Relaxed surfaces of Al12O17 (P63mc)

Miller indices refer to the conventional cell with roughly a = 5.6 Å, c = 22.6 Å. A slab's termination, or an adsorbate's site, needn't be the most stable one. Unless it was free, the lattice is the bulk crystal's, which may come from another functional.

A (0001) slab (24 Al and 34 O atoms), relaxed in r2SCAN with the first 34 atoms held:
58
Lattice="5.5956 0 0 -2.7978 4.8459 0 0 0 35.7823" pbc="T T F"
O 0 3.231 12.061
O 1.314 0.759 12.225
O 4.281 0.759 12.225
O 2.798 3.328 12.225
Al 2.798 1.615 12.709
Al 0 0 13.286
Al 0 3.231 13.84
O 0 1.532 14.468
O -1.471 4.08 14.468
O 1.471 4.08 14.468
O 2.798 1.615 14.578
Al 1.394 0.805 15.686
Al 4.201 0.805 15.686
Al 2.798 3.236 15.686
O 0 0 16.499
O 2.798 0.055 16.655
O 1.446 2.396 16.655
O 4.149 2.396 16.655
Al 0 3.231 17.371
Al 2.798 1.615 18.412
O 0 3.231 19.044
Al 0 3.231 20.748
O -1.391 2.427 21.514
O 1.391 2.427 21.514
O 0 4.837 21.514
O 0 0 21.585
Al 1.412 0.815 22.319
Al 4.184 0.815 22.319
Al 2.798 3.216 22.319
O 2.798 1.615 23.513
O 0 1.517 23.677
O -1.484 4.087 23.677
O 1.484 4.087 23.677
Al 0 3.231 24.161
Al 2.54 1.816 5.954
O 2.785 1.625 7.592
Al 2.798 1.615 9.294
O 0 0 10.135
O 2.798 0.008 10.059
O 1.407 2.418 10.063
O 4.19 2.418 10.06
Al 0 1.631 10.856
Al -1.384 4.03 10.854
Al 1.385 4.03 10.855
Al 0 0 24.738
Al 2.798 1.615 25.27
O 1.331 0.768 25.928
O 4.265 0.768 25.928
O 2.798 3.309 25.928
O 0 3.231 26.044
Al 0 1.617 27.157
Al -1.397 4.037 27.158
Al 1.397 4.037 27.158
O 0 0 27.964
O -1.359 2.446 28.094
O 1.359 2.446 28.094
O 0 4.8 28.094
Al 2.798 1.615 28.456

A (10-10) slab (72 Al and 102 O atoms), relaxed in r2SCAN:
174
Lattice="5.5956 0 0 0 22.9036 0 0 0 30.073" pbc="T T F"
Al 2.798 16.171 6.724
O 1.525 15.091 7.686
O 4.071 15.091 7.686
O 1.247 20.262 7.949
O 4.348 20.262 7.949
O 0 17.42 8.444
O 0 10.348 8.471
Al 0 15.707 8.46
Al 0 19.105 8.476
O 2.798 10.354 8.627
Al 2.798 14.188 8.57
O 0 0.799 8.695
Al 0 21.82 8.714
Al 0 12.052 8.751
Al 2.798 20.471 8.798
O 2.798 0.897 8.863
O 1.531 12.768 9.173
O 4.065 12.768 9.173
Al 1.391 9.366 9.333
Al 4.204 9.366 9.333
Al 1.372 1.901 9.452
Al 4.224 1.901 9.452
O 1.472 21.688 9.823
O 4.123 21.688 9.823
O 0 8.301 9.864
O 0 3.013 9.956
O 2.798 2.987 10.031
O 2.798 8.373 9.987
Al 2.798 11.604 10
O 0 14.849 10.075
O 2.798 14.838 10.212
O 0 19.462 10.443
O 2.798 19.589 10.383
Al 2.798 22.791 10.415
O 1.443 10.529 10.82
O 4.153 10.529 10.82
Al 1.38 14.083 10.991
Al 4.216 14.083 10.991
O 1.487 1.02 11.148
O 4.108 1.02 11.148
Al 1.422 20.459 11.21
Al 4.173 20.459 11.21
O 0 5.699 11.417
Al 0 7.401 11.499
Al 0 3.998 11.552
O 2.798 12.709 11.564
Al 0 17.915 11.647
Al 2.798 2.475 11.749
Al 2.798 8.995 11.663
Al 0 11.028 11.736
O 0 12.853 11.669
Al 0 0.461 11.944
O 0 21.546 12.046
O 2.798 21.658 11.991
O 1.357 8.232 12.377
O 4.238 8.232 12.377
O 1.372 3.271 12.522
O 4.224 3.271 12.522
O 1.396 14.83 12.631
O 4.199 14.83 12.631
O 1.343 19.471 12.778
O 4.253 19.471 12.778
O 2.798 10.232 13.232
Al 2.798 12.07 13.269
O 0 10.386 13.382
Al 0 13.953 13.42
Al 2.798 15.508 13.447
O 2.798 1.279 13.537
O 0 1.113 13.616
Al 0 20.496 13.63
Al 2.798 22.367 13.626
Al 2.798 18.882 13.658
Al 1.393 9.053 14.004
Al 4.203 9.053 14.004
O 2.798 17.17 14.005
Al 2.798 5.426 14.092
Al 1.387 2.438 14.155
Al 4.209 2.438 14.155
O 1.322 12.622 14.153
O 4.274 12.622 14.153
O 1.31 21.788 14.438
O 4.286 21.788 14.438
O 2.798 8.24 14.848
O 0 8.273 14.835
O 2.798 3.408 14.927
Al 0 11.488 14.9
O 0 3.216 15.005
O 0 14.668 15.068
O 2.798 14.859 15.146
Al 0 0.036 15.173
O 0 19.725 15.238
O 2.798 19.691 15.225
O 1.31 10.336 15.635
O 4.286 10.336 15.635
O 1.322 1.17 15.92
O 4.274 1.17 15.92
Al 1.387 13.89 15.918
Al 4.209 13.89 15.918
Al 2.798 16.878 15.981
O 2.798 5.718 16.068
Al 1.393 20.505 16.069
Al 4.203 20.505 16.069
Al 2.798 7.43 16.415
Al 0 9.044 16.443
Al 2.798 10.915 16.447
O 0 12.564 16.457
O 2.798 12.731 16.536
Al 2.798 4.056 16.626
Al 0 2.501 16.653
O 0 21.838 16.691
Al 2.798 0.618 16.804
O 2.798 21.684 16.841
O 1.343 8.019 17.295
O 4.253 8.019 17.295
O 1.396 3.378 17.442
O 4.199 3.378 17.442
O 1.372 14.723 17.551
O 4.224 14.723 17.551
O 1.357 19.684 17.696
O 4.238 19.684 17.696
O 0 10.094 18.027
O 2.798 10.206 18.082
Al 0 11.912 18.129
Al 2.798 13.926 18.324
Al 0 22.48 18.337
O 0 1.402 18.404
Al 0 6.463 18.426
Al 2.798 20.447 18.41
O 2.798 1.257 18.509
Al 0 15.45 18.521
Al 0 18.853 18.574
O 0 17.151 18.656
Al 1.422 9.008 18.863
Al 4.173 9.008 18.863
O 1.487 12.472 18.925
O 4.108 12.472 18.925
Al 1.38 2.631 19.082
Al 4.216 2.631 19.082
O 1.443 21.98 19.253
O 4.153 21.98 19.253
O 0 8.01 19.63
O 2.798 8.137 19.69
Al 2.798 11.34 19.658
O 2.798 3.386 19.861
O 0 3.397 19.998
O 2.798 14.439 20.042
Al 2.798 0.152 20.073
O 0 14.465 20.117
O 2.798 19.825 20.086
O 0 19.752 20.209
O 1.472 10.236 20.25
O 4.123 10.236 20.25
Al 1.372 13.352 20.621
Al 4.224 13.352 20.621
Al 1.391 20.817 20.74
Al 4.204 20.817 20.74
O 1.531 1.316 20.9
O 4.065 1.316 20.9
O 2.798 12.349 21.21
Al 0 0.6 21.322
Al 2.798 9.019 21.275
Al 0 10.368 21.359
O 0 12.251 21.378
O 2.798 21.806 21.446
Al 2.798 2.736 21.503
Al 0 4.255 21.613
O 0 5.968 21.629
Al 0 7.653 21.597
O 0 21.8 21.602
O 1.247 8.811 22.124
O 4.348 8.811 22.124
O 1.525 3.639 22.387
O 4.071 3.639 22.387
Al 2.798 4.719 23.349

A (0001) slab (48 Al and 68 O atoms), relaxed in r2SCAN with the first 72 atoms held:
116
Lattice="5.5956 0 0 0 9.6918 0 0 0 36.8236" pbc="T T F"
O 0 3.231 12.061
O 2.798 8.077 12.061
O 1.314 0.759 12.225
O 4.281 0.759 12.225
O 2.798 3.328 12.225
O 1.484 5.605 12.225
O 4.112 5.605 12.225
O 0 8.174 12.225
Al 2.798 1.615 12.709
Al 0 6.461 12.709
Al 0 0 13.286
Al 2.798 4.846 13.286
Al 0 3.231 13.84
Al 2.798 8.077 13.84
O 0 1.532 14.468
O 1.471 4.08 14.468
O 4.125 4.08 14.468
O 2.798 6.378 14.468
O 1.327 8.926 14.468
O 4.269 8.926 14.468
O 2.798 1.615 14.578
O 0 6.461 14.578
Al 1.394 0.805 15.686
Al 4.201 0.805 15.686
Al 2.798 3.236 15.686
Al 1.404 5.651 15.686
Al 4.192 5.651 15.686
Al 0 8.082 15.686
O 0 0 16.499
O 2.798 4.846 16.499
O 2.798 0.055 16.655
O 1.446 2.396 16.655
O 4.149 2.396 16.655
O 0 4.9 16.655
O 1.352 7.242 16.655
O 4.244 7.242 16.655
Al 0 3.231 17.371
Al 2.798 8.077 17.371
Al 2.798 1.615 18.412
Al 0 6.461 18.412
O 0 3.231 19.044
O 2.798 8.077 19.044
Al 0 3.231 20.748
Al 2.798 8.077 20.748
O 1.391 2.427 21.514
O 4.204 2.427 21.514
O 0 4.837 21.514
O 1.406 7.273 21.514
O 4.189 7.273 21.514
O 2.798 9.683 21.514
O 0 0 21.585
O 2.798 4.846 21.585
Al 1.412 0.815 22.319
Al 4.184 0.815 22.319
Al 2.798 3.216 22.319
Al 1.386 5.661 22.319
Al 4.209 5.661 22.319
Al 0 8.062 22.319
O 2.798 1.615 23.513
O 0 6.461 23.513
O 0 1.517 23.677
O 1.484 4.087 23.677
O 4.112 4.087 23.677
O 2.798 6.363 23.677
O 1.314 8.933 23.677
O 4.281 8.933 23.677
Al 0 3.231 24.161
Al 2.798 8.077 24.161
Al 0 0 24.738
Al 2.798 4.846 24.738
Al 2.798 1.615 25.292
Al 0 6.461 25.292
O 1.789 0.807 7.885
O 0.187 7.687 7.892
Al 0.565 9.334 8.128
Al 2.634 1.503 9.245
Al 0.032 6.635 9.271
O 4.121 2.38 9.963
O 5.581 4.915 9.962
O 1.361 2.444 10.076
O 2.777 4.857 10.112
O 4.198 7.264 10.112
O 0.044 9.663 10.058
O 2.816 0 10.175
O 1.413 7.275 10.178
Al 4.193 4.028 10.769
Al 1.357 4.067 10.844
Al 5.545 1.663 10.851
Al 2.816 6.456 10.902
Al 4.185 8.851 10.913
Al 1.455 8.865 11.003
O 1.315 0.795 25.902
O 4.28 0.795 25.902
O 2.798 3.306 25.911
O 1.464 5.588 25.902
O 4.131 5.588 25.902
O 0 8.168 25.908
O 0 3.231 26.004
O 2.798 8.071 26.053
Al 0 1.587 27.082
Al 1.419 4.048 27.067
Al 4.176 4.048 27.067
Al 2.798 6.481 27.216
Al 1.409 8.879 27.215
Al 4.186 8.879 27.215
O 2.798 4.827 27.928
O 0 0.02 27.957
O 2.798 0.058 28.051
O 1.302 2.498 28.125
O 4.294 2.498 28.125
O 0 4.733 28.08
O 1.393 7.252 28.086
O 4.202 7.252 28.086
Al 0 6.418 28.773
Al 2.798 1.639 28.912
Al 0 3.278 29.503

A (10-11) slab (72 Al and 102 O atoms), relaxed in r2SCAN with the first 86 atoms held:
174
Lattice="5.5956 0 0 2.7978 23.4106 0 0 0 29.567" pbc="T T F"
Al 2.798 21.372 11.43
Al 5.596 14.848 11.701
Al 4.209 18.836 11.727
Al 6.982 18.836 11.727
O 2.798 8.301 11.967
O 5.596 1.105 12.095
O 2.798 1.268 12.074
O 5.596 8.44 12.096
O 4.244 12.968 12.101
O 6.947 12.968 12.101
Al 2.798 10.041 12.335
O 4.125 22.369 12.424
O 7.067 22.369 12.424
Al 1.412 6.966 12.503
Al 4.184 6.966 12.503
Al 5.596 11.845 12.722
O 2.798 20.019 12.695
O 5.596 19.839 12.757
O 2.798 6.009 13.142
O 5.596 6.08 13.148
Al 2.798 13.495 13.066
O 4.189 17.715 13.138
O 7.002 17.715 13.138
Al 5.596 21.579 13.125
O 1.327 10.479 13.296
O 4.269 10.479 13.296
O 2.798 15.132 13.412
Al 2.798 23.386 13.502
Al 5.596 9.165 13.801
Al 2.798 16.799 13.765
Al 2.798 1.623 13.856
Al 5.596 18.339 14.076
O 2.798 3.259 14.202
O 1.314 7.969 14.323
O 4.281 7.969 14.323
O 1.352 0.75 14.525
O 4.244 0.75 14.525
O 5.596 12.308 14.466
Al 2.798 20.138 14.471
Al 2.798 4.927 14.555
O 2.798 12.45 14.551
Al 5.596 6.46 14.894
O 5.596 21.841 14.917
O 2.798 21.967 14.858
Al 1.394 11.345 15.085
Al 4.201 11.345 15.085
O 4.281 19.487 15.209
O 6.91 19.487 15.209
Al 2.798 8.266 15.262
O 1.406 5.51 15.5
O 4.189 5.51 15.5
O 5.596 10.003 15.544
O 2.798 17.217 15.495
O 5.596 17.284 15.518
O 2.798 10.095 15.648
Al 5.596 2.307 15.652
Al 4.201 22.882 15.88
Al 6.99 22.882 15.88
Al 5.596 20.368 16.171
Al 2.798 13.845 16.442
Al 4.184 17.833 16.468
Al 7.007 17.833 16.468
O 5.596 7.298 16.708
O 2.798 0.101 16.836
O 5.596 0.265 16.815
O 2.798 7.437 16.837
O 1.446 11.965 16.842
O 4.149 11.965 16.842
Al 5.596 9.038 17.076
Al 1.386 5.963 17.243
Al 4.209 5.963 17.243
O 4.269 21.366 17.165
O 6.922 21.366 17.165
O 5.596 19.016 17.436
Al 2.798 10.842 17.463
O 2.798 18.836 17.498
Al 5.596 12.492 17.807
O 5.596 5.006 17.883
O 2.798 5.077 17.889
O 4.204 16.712 17.879
O 6.987 16.712 17.879
Al 2.798 20.576 17.866
O 1.471 9.476 18.037
O 4.125 9.476 18.037
O 5.596 14.129 18.153
Al 5.596 22.383 18.243
Al 2.798 15.195 6.508
O 5.596 9.324 7.278
O 4.071 13.987 7.321
O 7.12 13.987 7.321
O 2.798 9.328 7.419
Al 5.596 11.04 7.612
Al 1.393 8.214 7.909
Al 4.203 8.214 7.909
Al 2.798 12.978 8.067
O 5.596 7.084 8.245
Al 5.596 14.447 8.169
O 2.798 7.113 8.37
O 1.503 11.525 8.517
O 4.093 11.525 8.517
O 5.596 16.108 8.478
O 4.337 18.988 8.495
O 6.854 18.988 8.495
Al 2.798 0.892 8.692
Al 5.596 17.737 8.801
Al 2.798 10.222 9.025
O 5.596 4.38 9.259
Al 2.798 19.267 9.381
O 1.469 9.014 9.627
O 4.126 9.014 9.627
Al 5.596 19.98 9.581
Al 5.596 2.81 9.749
Al 5.596 6.013 9.715
O 2.798 13.355 9.794
O 5.596 13.458 9.753
O 1.492 1.922 9.896
O 4.103 1.922 9.896
O 5.596 23.136 10.078
Al 2.798 7.441 10.154
O 2.798 22.823 10.284
Al 4.197 12.381 10.353
Al 6.994 12.381 10.353
O 4.089 20.398 10.492
O 7.102 20.398 10.492
Al 5.596 9.32 10.578
O 5.596 18.295 10.636
O 1.371 6.538 10.722
O 4.225 6.538 10.722
O 2.798 11.02 10.793
O 2.798 18.175 10.792
O 5.596 11.126 10.895
Al 2.798 2.823 11.007
Al 1.362 0.312 11.079
Al 4.233 0.312 11.079
Al 5.596 15.786 18.544
Al 5.596 0.714 18.579
Al 2.798 8.142 18.66
Al 2.798 17.344 18.791
O 5.596 2.335 18.923
O 1.46 6.994 19.081
O 4.135 6.994 19.081
O 2.798 11.376 19.21
Al 5.596 19.277 19.176
O 4.316 23.363 19.214
O 6.875 23.363 19.214
O 5.596 11.406 19.3
Al 5.596 3.996 19.409
O 5.596 21.057 19.571
Al 2.798 5 19.653
Al 1.396 10.273 19.72
Al 4.199 10.273 19.72
O 2.798 20.892 19.653
Al 5.596 7.484 19.835
O 4.134 18.543 19.898
O 7.057 18.543 19.898
Al 2.798 0.775 20.224
O 2.798 9.183 20.23
O 1.371 4.456 20.341
O 4.224 4.456 20.341
O 5.596 16.193 20.338
O 2.798 16.278 20.26
O 5.596 9.161 20.37
Al 4.146 21.939 20.836
Al 7.046 21.939 20.836
Al 2.798 19.474 21.007
Al 4.198 17.101 21.111
Al 6.994 17.101 21.111
O 2.798 22.806 21.427
O 5.596 22.892 21.405
O 4.183 20.385 21.852
O 7.008 20.385 21.852
O 2.798 17.929 22.027
O 5.596 17.804 22.192
Al 5.596 19.525 22.26

A (10-14) slab (72 Al and 102 O atoms), relaxed in r2SCAN with the first 63 atoms held:
174
Lattice="5.5956 0 0 0 30.005 0 0 0 25.017" pbc="T T F"
Al 2.798 7.232 10.584
Al 0 14.715 10.569
Al 2.798 19.794 10.615
Al 1.394 26.07 10.659
Al 4.201 26.07 10.659
O 0 0.195 10.977
Al 2.798 12.877 11.129
O 1.327 24.125 11.071
O 4.269 24.125 11.071
Al 1.386 4.265 11.237
Al 4.209 4.265 11.237
O 0 3.119 11.347
O 0 18.133 11.333
Al 2.798 23.098 11.314
O 2.798 3.179 11.386
O 0 5.694 11.398
O 2.798 18.181 11.386
O 2.798 5.755 11.578
O 0 8.628 11.656
O 2.798 8.659 11.791
O 0 11.168 11.799
Al 0 21.191 11.817
O 0 26.171 11.799
Al 2.798 28.674 11.802
Al 1.394 10.027 11.888
Al 4.201 10.027 11.888
O 2.798 11.252 11.942
O 2.798 26.325 11.858
Al 0 1.496 12.078
O 2.798 14.154 12.21
O 1.484 20.268 12.158
O 4.112 20.268 12.158
Al 0 7.052 12.547
Al 1.386 18.215 12.482
Al 4.209 18.215 12.482
Al 0 24.51 12.502
O 2.798 22.479 13.016
O 0 22.618 13.024
Al 2.798 2.686 13.104
O 1.391 1.562 13.186
O 4.204 1.562 13.186
O 1.406 16.559 13.193
O 4.189 16.559 13.193
O 1.484 4.285 13.316
O 4.112 4.285 13.316
Al 2.798 15.455 13.311
Al 2.798 5.585 13.422
Al 2.798 20.588 13.422
O 1.471 6.982 13.601
O 4.125 6.982 13.601
Al 2.798 25.792 13.595
Al 2.798 8.457 13.744
O 1.446 9.74 13.729
O 4.149 9.74 13.729
O 1.352 24.707 13.77
O 4.244 24.707 13.77
O 0 18.609 13.864
O 2.798 18.797 13.895
Al 0 4.101 14.283
Al 2.798 11.585 14.268
Al 0 16.663 14.314
Al 1.404 22.939 14.358
Al 4.192 22.939 14.358
O 4.119 25.111 7.136
Al 4.437 29.456 7.295
O 1.519 26.5 7.422
O 2.763 6.102 7.564
O 5.569 6.189 7.642
O 2.787 8.644 7.737
O 0.83 21.189 7.677
Al 5.358 26.171 7.682
O 4.418 27.737 7.749
Al 1.396 7.361 7.77
Al 4.157 7.363 7.755
O 5.577 8.589 7.831
Al 2.557 25.015 7.846
O 5.582 14.26 7.876
O 3.788 22.052 7.906
O 2.294 2.615 7.979
O 2.78 11.822 8.022
O 2.533 14.347 8.039
O 2.821 29.625 8.094
Al 1.732 1.006 8.167
O 5.485 11.877 8.213
Al 1.337 12.932 8.221
Al 4.11 13.166 8.242
Al 1.155 15.553 8.213
O 0.19 0.075 8.315
Al 2.681 4.341 8.417
Al 2.182 21.89 8.465
O 1.534 23.678 8.452
O 0.538 17.044 8.58
Al 4.995 21.057 8.62
Al 2.799 10.16 8.709
Al 2.715 27.684 8.681
O 4.136 4.585 9.446
Al 5.531 5.735 9.392
O 4.364 19.564 9.402
O 5.546 25.577 9.411
O 2.837 25.924 9.432
O 1.349 4.668 9.504
O 1.532 19.514 9.477
O 4.285 7.316 9.647
Al 0.193 18.475 9.584
O 1.306 7.349 9.651
Al 0.004 8.74 9.655
Al 0.171 23.688 9.707
O 1.33 10.09 9.857
O 4.244 10.089 9.88
O 1.363 27.895 9.949
Al 5.53 28.946 9.887
Al 5.565 11.566 10.01
O 1.312 12.907 10.104
O 4.264 13.067 10.105
O 5.491 21.983 10.203
O 2.642 21.728 10.274
O 4.017 28.026 10.267
O 4.177 21.073 14.718
Al 0 9.82 14.789
O 1.452 21.07 14.792
O 2.806 26.996 14.788
Al 1.381 1.218 14.932
Al 4.213 1.221 14.936
Al 5.594 20.016 14.92
O 5.594 0.086 15.142
O 2.798 15.064 15.116
O 2.797 2.578 15.155
O 0.01 14.846 15.195
O 2.797 0.07 15.307
O 0 2.595 15.258
O 0 5.548 15.375
O 2.798 5.51 15.37
O 0 11.423 15.352
Al 5.579 25.381 15.373
O 2.798 8.071 15.49
O 2.805 23.07 15.515
Al 1.43 6.913 15.612
Al 4.166 6.913 15.612
Al 2.801 18.193 15.554
O 5.571 23.346 15.575
O 0 8.227 15.677
O 1.331 17.206 15.849
O 4.274 17.174 15.799
Al 0.011 13.014 15.932
Al 2.798 28.203 15.936
Al 2.798 3.985 16.397
Al 1.426 15.39 16.392
Al 4.186 15.377 16.388
Al 2.658 21.441 16.419
O 0.002 19.407 16.559
O 2.881 19.575 16.654
Al 5.595 29.632 16.866
O 1.328 13.385 16.984
O 4.281 13.398 16.971
Al 0 2.565 17.113
Al 5.567 17.649 17.083
Al 5.571 22.412 17.098
O 1.547 28.762 17.113
O 4.046 28.764 17.115
Al 2.796 0.221 17.211
O 1.258 1.208 17.23
O 4.333 1.212 17.224
Al 0 5.287 17.24
O 1.249 3.911 17.287
O 4.347 3.912 17.287
O 1.224 6.637 17.394
O 4.372 6.637 17.393
O 0.013 15.905 17.489
O 4.163 21.566 17.55
O 2.806 15.406 17.63
O 1.454 21.905 17.604
Al 2.805 13.684 17.669
Al 0 7.953 17.789
Al 4.297 19.743 17.793
